Relaxed structures from a DFT study of the asymmetric 74° grain boundary (-2 -8 5)/(6 -2 9) in L10 TiAl

They can include metastable forms and reference structures, such as a clean host or a free molecule. Learned potentials proposed many of the starting structures, and made any amorphous part.

A form of the boundary (98 Al and 98 Ti atoms), relaxed in r2SCAN:
196
Lattice="8.9694 0 0.0076 -2.6447 11.3492 0.0062 -0.03 2.6977 31.1586" pbc="T T T"
Al 6.291 2.194 0.156
Ti -0.892 4.367 0.318
Al 0.912 6.552 0.471
Ti 2.704 8.739 0.608
Al 4.517 10.929 0.763
Ti -0.011 1.761 0.962
Al 1.795 3.936 1.115
Ti 3.59 6.13 1.246
Al 5.394 8.311 1.389
Ti -1.79 10.487 1.56
Al 2.669 1.337 1.737
Ti 4.49 3.54 1.905
Al 6.281 5.702 2.051
Ti -0.903 7.886 2.219
Al 0.9 10.066 2.373
Ti 5.351 0.933 2.497
Al 7.153 3.104 2.694
Ti -0.014 5.276 2.828
Al 1.784 7.479 2.974
Ti 3.585 9.67 3.082
Al 8.015 0.482 3.3
Ti 0.841 2.663 3.5
Al 2.671 4.86 3.617
Ti 4.485 7.05 3.728
Al 6.255 9.182 3.937
Ti -0.922 11.382 4.046
Al 3.539 2.236 4.245
Ti 5.344 4.442 4.453
Al 7.155 6.575 4.603
Ti -0.068 8.799 4.799
Al 1.783 10.992 4.889
Ti 6.172 1.784 5.03
Al 8.092 3.956 5.249
Ti 0.838 6.185 5.319
Al 2.695 8.439 5.377
Ti 4.467 10.504 5.627
Al -0.088 1.326 5.802
Ti 1.763 3.575 5.998
Al 3.474 5.843 6.052
Ti 5.397 7.776 6.358
Al -1.948 10.135 6.396
Ti 2.626 0.97 6.569
Al 4.371 3.209 6.78
Ti 6.425 5.055 7.053
Al -0.895 7.336 7.166
Al 0.338 9.771 7.307
Al 6.506 1.968 7.624
Ti 2.704 10.708 7.642
Ti 1.867 7.666 7.761
Ti 0.812 5.231 7.933
Al 0.105 2.55 8.163
Ti 5.424 11.249 8.258
Al 4.361 8.596 8.617
Al 2.609 3.083 8.726
Ti 3.702 5.745 8.68
Al -1.86 9.13 9.069
Ti -0.859 11.703 9.051
Ti 6.284 6.531 9.273
Al 5.427 3.785 9.4
Ti 4.463 1.126 9.531
Al 1.038 9.742 9.791
Ti 0.001 7.131 9.871
Al 8.037 4.428 9.98
Ti 7.19 1.734 10.218
Al 3.616 10.431 10.387
Ti 2.699 7.699 10.536
Al 1.776 5.037 10.626
Ti 0.881 2.364 10.849
Al 6.289 11.03 11.007
Ti 5.398 8.364 11.21
Al 4.508 5.672 11.326
Ti 3.59 2.999 11.4
Al 0.071 11.665 11.646
Ti -0.865 9.018 11.754
Al 7.195 6.306 11.943
Ti 6.297 3.63 12.084
Al 2.726 12.294 12.254
Ti 1.84 9.588 12.462
Al 0.897 6.918 12.575
Ti 0.007 4.242 12.715
Al 8.073 1.563 12.901
Ti 4.521 10.237 13.071
Al 3.61 7.543 13.23
Ti 2.692 4.857 13.329
Al 1.804 2.177 13.515
Ti -1.753 10.846 13.692
Al 6.31 8.169 13.854
Ti 5.391 5.495 13.981
Al 4.481 2.803 14.133
Ti 0.941 11.463 14.323
Al 0.024 8.782 14.476
Ti -0.883 6.092 14.634
Al 7.174 3.425 14.781
Ti 3.626 12.096 14.953
Al 2.727 9.409 15.134
Ti 1.811 6.726 15.242
Al 0.909 4.041 15.403
Ti -0.002 1.36 15.578
Al 5.412 10.03 15.754
Ti 4.51 7.344 15.914
Al 3.594 4.661 16.023
Ti 2.695 1.974 16.203
Al -0.853 10.645 16.376
Ti 7.204 7.978 16.522
Al 6.297 5.288 16.68
Ti 5.38 2.607 16.834
Al 1.84 11.267 17.023
Ti 0.93 8.575 17.176
Al 0.011 5.901 17.303
Ti 8.074 3.224 17.464
Al 4.517 11.893 17.642
Ti 3.629 9.213 17.827
Al 2.711 6.527 17.927
Ti 1.8 3.833 18.085
Al -1.752 12.507 18.256
Ti 6.314 9.828 18.441
Al 5.424 7.152 18.582
Ti 4.48 4.482 18.694
Al 3.595 1.776 18.902
Ti 0.024 10.44 19.072
Al -0.874 7.764 19.213
Ti 7.186 5.052 19.402
Al 6.25 2.405 19.511
Al 1.813 8.398 19.831
Ti 2.731 11.071 19.756
Ti 0.923 5.706 19.947
Al 0.032 3.04 20.15
Ti 5.44 11.706 20.307
Al 4.545 9.033 20.53
Ti 3.622 6.371 20.621
Al 2.705 3.639 20.77
Ti -0.869 12.336 20.939
Al -1.716 9.642 21.177
Ti 6.32 6.939 21.285
Al 5.283 4.328 21.366
Ti 1.858 12.945 21.626
Al 0.894 10.285 21.757
Ti 0.037 7.539 21.883
Ti 7.18 2.367 22.106
Al 8.181 4.94 22.088
Al 3.712 10.987 22.431
Al 1.96 5.474 22.539
Ti 2.619 8.325 22.477
Ti 0.897 2.821 22.899
Al 6.216 11.52 22.994
Ti 5.509 8.839 23.224
Ti 4.454 6.404 23.396
Ti 3.617 3.362 23.515
Al -0.185 12.102 23.532
Al 5.983 4.299 23.849
Al 7.216 6.734 23.99
Ti -0.105 9.015 24.103
Al 1.95 10.861 24.376
Ti 3.695 13.1 24.587
Al 8.269 3.935 24.76
Ti 0.923 6.294 24.799
Al 2.847 8.227 25.104
Ti 4.558 10.495 25.159
Al 6.409 12.744 25.355
Ti 1.854 3.566 25.53
Al 3.626 5.632 25.78
Ti 5.483 7.885 25.838
Al -1.771 10.114 25.908
Ti 0.149 12.286 26.126
Al 4.538 3.078 26.268
Ti 6.389 5.271 26.357
Al -0.834 7.495 26.554
Ti 0.977 9.628 26.704
Al 2.782 11.834 26.912
Ti 7.243 2.688 27.111
Al 0.066 4.888 27.219
Ti 1.836 7.02 27.429
Al 3.65 9.21 27.54
Ti 5.48 11.407 27.656
Al -1.694 13.588 27.857
Ti 2.736 4.4 28.074
Al 4.537 6.591 28.183
Ti 6.335 8.794 28.328
Al -0.832 10.966 28.462
Ti 0.97 13.137 28.66
Al 5.421 4.004 28.784
Ti 7.224 6.184 28.938
Al 0.04 8.368 29.106
Ti 1.831 10.53 29.252
Al 3.652 12.733 29.42
Ti 8.111 3.583 29.596
Al 0.927 5.759 29.768
Ti 2.731 7.94 29.91
Al 4.526 10.134 30.042
Ti 6.332 12.309 30.195
Al 1.803 3.141 30.393
Ti 3.617 5.331 30.549
Al 5.409 7.518 30.685
Ti 7.213 9.703 30.839
Al 0.03 11.876 31
Ti 4.455 2.698 31.159
